Relaxed crystal structures

ThFeCo4Si3 (P4/mmm), relaxed in r2SCAN:
{"group": "P4/mmm", "cell": {"a": 3.991, "c": 7.62}, "sites": [["Th", "1a", 0, 0, 0], ["Fe", "1d", 0.5, 0.5, 0.5], ["Co", "4i", 0, 0.5, 0.3217], ["Si", "1b", 0, 0, 0.5], ["Si", "2h", 0.5, 0.5, 0.1658]]}

ThFeCo4Si3 (P63/m), relaxed in r2SCAN:
{"group": "P6_3/m", "cell": {"a": 14.69, "c": 3.839}, "sites": [["Th", "6h", 0.3852, 0.2856, 0.25], ["Fe", "6h", 0.6522, 0.422, 0.25], ["Co", "6h", 0.5411, 0.4665, 0.75], ["Co", "6h", 0.2218, 0.2651, 0.75], ["Co", "6h", 0.4141, 0.1451, 0.75], ["Co", "6h", 0.1239, 0.0885, 0.25], ["Si", "6h", 0.5539, 0.3169, 0.75], ["Si", "6h", 0.3711, 0.4342, 0.75], ["Si", "6h", 0.2411, 0.1172, 0.75]]}
